Relaxed structures: Fm-3m Ni(100) on I-42m Cu2CdGeSe4(001)

5 cells of Ni(100) on 1 of Cu2CdGeSe4(001), with [031] along [100]; the film is strained by +4.9% and +4.9% in the plane and −5.4% along its normal. The learned potential PET-MAD placed the film on the substrate, for up to three pairs of terminations. DFT then relaxed up to 6 Å on each side of the interface, with the rest of the substrate held and the rest of the film rigid, and the same atoms of each slab alone.

The interface (Cd4Cu8Ge4Ni35Se16), relaxed in r2SCAN+rVV10:
67
Lattice="5.754 0 0 0 5.754 0 0 0 44.8" pbc="T T F"
Cu 2.879 0.012 6.798
Se 4.601 1.435 6.853
Se 1.166 4.33 6.851
Cd 2.874 2.876 8.306
Ge 5.753 5.752 8.379
Se 1.338 1.329 9.867
Se 4.413 4.424 9.867
Cu 2.877 0 11.116
Cu 0 2.877 11.116
Se 4.204 1.55 12.38
Se 1.55 4.204 12.38
Cd 0 0 13.876
Ge 2.877 2.877 13.876
Se 1.55 1.55 15.372
Se 4.204 4.204 15.372
Cu 2.877 0 16.635
Cu 0 2.877 16.635
Se 4.427 1.327 17.898
Se 1.327 4.427 17.898
Ge 0 0 19.395
Cd 2.877 2.877 19.395
Se 1.327 1.327 20.89
Se 4.427 4.427 20.89
Cu 2.844 5.726 22.092
Cu 5.736 2.856 22.193
Se 4.14 1.503 23.347
Se 1.595 4.202 23.402
Cd 5.745 5.694 24.826
Ge 3.098 3.029 24.969
Se 1.021 2.124 26.192
Cu 4.791 3.668 26.492
Se 3.627 0.212 26.762
Ni 1.796 0.849 28.108
Ni 4.164 1.986 28.22
Ni 0.715 3.187 28.216
Ni 2.985 4.257 28.213
Ni 5.361 5.416 28.194
Ni 3.554 0.265 29.827
Ni 0.143 1.406 29.819
Ni 2.433 2.579 29.818
Ni 4.729 3.695 29.819
Ni 1.268 4.885 29.826
Ni 1.852 0.84 31.449
Ni 4.149 1.988 31.437
Ni 0.701 3.139 31.437
Ni 3.006 4.295 31.446
Ni 5.303 5.449 31.44
Ni 3.577 0.265 33.069
Ni 0.125 1.416 33.069
Ni 2.427 2.567 33.069
Ni 4.728 3.717 33.069
Ni 1.276 4.868 33.069
Ni 1.851 0.84 34.71
Ni 4.153 1.991 34.71
Ni 0.7 3.142 34.71
Ni 3.002 4.293 34.71
Ni 5.304 5.444 34.71
Ni 3.577 0.265 36.351
Ni 0.125 1.416 36.351
Ni 2.427 2.567 36.351
Ni 4.728 3.717 36.351
Ni 1.276 4.868 36.351
Ni 1.851 0.84 37.992
Ni 4.153 1.991 37.992
Ni 0.7 3.142 37.992
Ni 3.002 4.293 37.992
Ni 5.304 5.444 37.992

The strained slab of Fm-3m Ni(100) alone (Ni35), relaxed in r2SCAN+rVV10:
35
Lattice="5.754 0 0 0 5.754 0 0 0 23.04" pbc="T T F"
Ni 1.85 0.845 6.682
Ni 4.152 1.996 6.682
Ni 0.699 3.147 6.682
Ni 3.001 4.298 6.682
Ni 5.302 5.448 6.682
Ni 3.576 0.27 8.231
Ni 0.124 1.421 8.231
Ni 2.425 2.571 8.231
Ni 4.727 3.722 8.231
Ni 1.275 4.873 8.231
Ni 1.85 0.845 9.886
Ni 4.152 1.996 9.886
Ni 0.699 3.147 9.886
Ni 3.001 4.298 9.886
Ni 5.302 5.448 9.886
Ni 3.576 0.27 11.52
Ni 0.124 1.421 11.52
Ni 2.425 2.571 11.52
Ni 4.727 3.722 11.52
Ni 1.275 4.873 11.52
Ni 1.85 0.845 13.161
Ni 4.152 1.996 13.161
Ni 0.699 3.147 13.161
Ni 3.001 4.298 13.161
Ni 5.302 5.448 13.161
Ni 3.576 0.27 14.802
Ni 0.124 1.421 14.802
Ni 2.425 2.571 14.802
Ni 4.727 3.722 14.802
Ni 1.275 4.873 14.802
Ni 1.85 0.845 16.443
Ni 4.152 1.996 16.443
Ni 0.699 3.147 16.443
Ni 3.001 4.298 16.443
Ni 5.302 5.448 16.443
